Relaxed surfaces of CdSb2O4 (P21/m)

Miller indices refer to the conventional cell with roughly a = 9.5 Å, b = 4.1 Å, c = 5.8 Å, beta = 97.1°. A slab's termination, or an adsorbate's site, needn't be the most stable one. Unless it was free, the lattice is the bulk crystal's, which may come from another functional.

A (100) slab (4 Cd, 16 O and 8 Sb atoms), relaxed in r2SCAN+rVV10:
28
Lattice="4.075 0 0 0 5.8641 0 0 0 29.8106" pbc="T T F"
Sb 1.019 1.269 7.223
O 1.019 3.298 7.238
O 3.056 1.916 7.343
Sb 3.056 3.949 7.275
O 1.019 1.033 9.135
O 3.056 4.106 9.197
Cd 3.056 2.063 10.137
Cd 1.019 4.998 10.271
O 1.019 2.958 11.216
O 3.056 0.16 11.267
Sb 1.019 3.106 13.144
O 1.019 5.148 13.068
O 3.056 3.767 13.184
Sb 3.056 5.794 13.178
O 1.019 0.952 16.626
Sb 1.019 4.79 16.633
Sb 3.056 1.613 16.666
O 3.056 5.435 16.743
O 1.019 4.559 18.544
O 3.056 1.761 18.594
Cd 3.056 5.586 19.54
Cd 1.019 2.657 19.673
O 1.019 0.613 20.614
O 3.056 3.687 20.675
Sb 1.019 0.77 22.536
O 1.019 2.803 22.467
O 3.056 1.421 22.572
Sb 3.056 3.45 22.587

A (100) slab (6 Cd, 24 O and 12 Sb atoms), relaxed in r2SCAN+rVV10 with the first 14 atoms held:
42
Lattice="4.075 0 0 0 5.8641 0 0 0 39.2577" pbc="T T F"
O 1.019 0.945 16.637
Sb 3.056 1.605 16.68
Sb 1.019 4.785 16.653
O 3.056 5.43 16.756
O 3.056 1.755 18.608
O 1.019 4.56 18.565
Cd 3.056 5.591 19.569
Cd 1.019 2.656 19.689
O 1.019 0.628 20.65
O 3.056 3.687 20.693
O 1.019 2.817 22.502
Sb 1.019 0.778 22.577
O 3.056 1.438 22.621
Sb 3.056 3.462 22.605
Sb 1.019 1.269 7.223
O 1.019 3.298 7.238
O 3.056 1.916 7.343
Sb 3.056 3.949 7.275
O 1.019 1.033 9.135
O 3.056 4.106 9.197
Cd 3.056 2.063 10.137
Cd 1.019 4.998 10.271
O 1.019 2.958 11.216
O 3.056 0.16 11.267
Sb 1.019 3.106 13.144
O 1.019 5.148 13.068
O 3.056 3.767 13.184
Sb 3.056 5.794 13.178
Sb 1.019 2.453 26.08
O 1.019 4.479 26.073
Sb 3.056 5.141 26.114
O 3.056 3.098 26.19
O 1.019 2.223 27.991
O 3.056 5.288 28.042
Cd 3.056 3.249 28.987
Cd 1.019 0.32 29.12
O 3.056 1.35 30.122
O 1.019 4.141 30.061
O 1.019 0.466 31.914
Sb 3.056 1.114 32.035
Sb 1.019 4.297 31.983
O 3.056 4.949 32.019
